Relaxed structures from a DFT study of a free-standing (100) film of 8 cation layers cut from tetragonal (P42/nmc) HfO2; indexed on a 3.6 × 3.6 × 5.2 Å cell, with 1 NH3 taken up on each face per 37 Å² cell

They can include metastable forms, forms that only their symmetry keeps from distorting, and reference structures, such as a clean host or a free molecule. Many lattices were held, and may come from another functional. Learned potentials proposed many of the starting structures, and made any amorphous part.

A film (6 H, 16 Hf, 2 N and 32 O atoms), relaxed in r2SCAN+rVV10:
56
Lattice="5.1571 0 0 0 7.1306 0 0 0 31.4" pbc="T T F"
H 2.406 4.585 7.007
H 3.375 3.264 7.071
N 2.836 3.914 7.632
H 3.849 5.267 8.582
O 0.939 1.644 9.319
O 3.914 5.922 9.316
O 3.42 1.7 9.426
Hf 2.103 3.327 9.508
O 1.304 5.296 9.571
Hf 2.174 0.01 9.76
Hf 4.729 1.755 10.957
O 3.403 3.709 11.063
Hf 4.956 5.297 11.126
O 0.768 3.431 11.204
O 0.778 0.054 11.315
O 3.381 0.012 11.356
O 4.118 1.971 12.938
O 1.365 5.282 12.918
O 3.964 5.297 13.006
Hf 2.528 3.546 13.074
O 1.577 1.772 13.211
Hf 2.386 7.049 13.155
Hf 5.144 1.806 14.702
Hf 5.06 5.3 14.728
O 3.565 0.016 14.793
O 1.02 3.606 14.835
O 3.577 3.573 14.837
O 0.931 7.066 14.763
O 1.566 1.743 16.564
O 4.166 1.776 16.563
O 4.179 5.333 16.606
O 1.656 5.413 16.637
Hf 2.683 0.049 16.671
Hf 2.599 3.543 16.697
O 1.008 3.577 18.189
Hf 0.2 5.431 18.244
Hf 0.057 1.803 18.326
O 3.778 0.052 18.394
O 1.22 0.068 18.482
O 3.624 3.378 18.462
O 4.361 5.337 20.043
O 1.807 5.296 20.084
O 1.816 1.919 20.195
Hf 2.786 0.053 20.273
O 4.338 1.641 20.336
Hf 3.013 3.595 20.442
Hf 0.411 5.34 21.639
O 1.281 0.054 21.828
Hf 0.482 2.022 21.891
O 4.322 3.65 21.973
O 1.646 3.706 22.08
O 3.827 6.558 22.083
H 3.892 0.083 22.817
N 4.903 1.436 23.767
H 4.363 2.087 24.326
H 0.175 0.766 24.393

A film (6 H, 16 Hf, 2 N and 32 O atoms), relaxed in r2SCAN+rVV10:
56
Lattice="5.1571 0 0 0 7.1306 0 0 0 32.3" pbc="T T F"
H 0.992 3.521 7.024
H 2.352 2.714 7.538
H 2.332 4.375 7.514
N 1.775 3.54 7.664
O 0.246 1.739 9.634
O 0.246 5.353 9.634
O 2.679 1.716 9.694
O 2.678 5.376 9.694
Hf 1.375 3.547 9.979
Hf 1.384 7.111 10.063
Hf 4.02 1.763 11.199
Hf 4.02 5.33 11.199
O 5.11 3.546 11.419
O 5.131 7.111 11.487
O 2.632 3.546 11.567
O 2.646 7.112 11.619
O 3.652 1.777 13.325
O 3.653 5.316 13.325
O 1.157 1.764 13.45
O 1.157 5.328 13.451
Hf 2.19 3.547 13.649
Hf 2.181 7.112 13.67
Hf 4.868 1.768 14.965
Hf 4.868 5.324 14.967
O 0.752 3.546 15.179
O 0.743 7.112 15.186
O 3.412 3.548 15.271
O 3.412 7.11 15.272
O 4.353 1.765 17.027
O 4.353 5.327 17.029
O 1.864 1.763 17.116
O 1.855 5.329 17.121
Hf 2.895 3.551 17.333
Hf 2.895 7.107 17.335
Hf 0.424 1.763 18.631
Hf 0.415 5.329 18.651
O 1.448 3.547 18.849
O 1.448 7.11 18.85
O 4.109 3.559 18.975
O 4.109 7.099 18.975
O 5.109 1.763 20.681
O 5.123 5.329 20.732
O 2.624 1.763 20.812
O 2.645 5.329 20.88
Hf 3.735 3.545 21.1
Hf 3.734 7.112 21.1
Hf 1.213 1.763 22.236
Hf 1.222 5.327 22.321
O 5.075 0.029 22.605
O 5.076 3.5 22.604
O 2.351 0.006 22.666
O 2.351 3.521 22.665
N 0.82 5.34 24.634
H 0.267 4.503 24.791
H 0.238 6.165 24.751
H 1.601 5.371 25.276
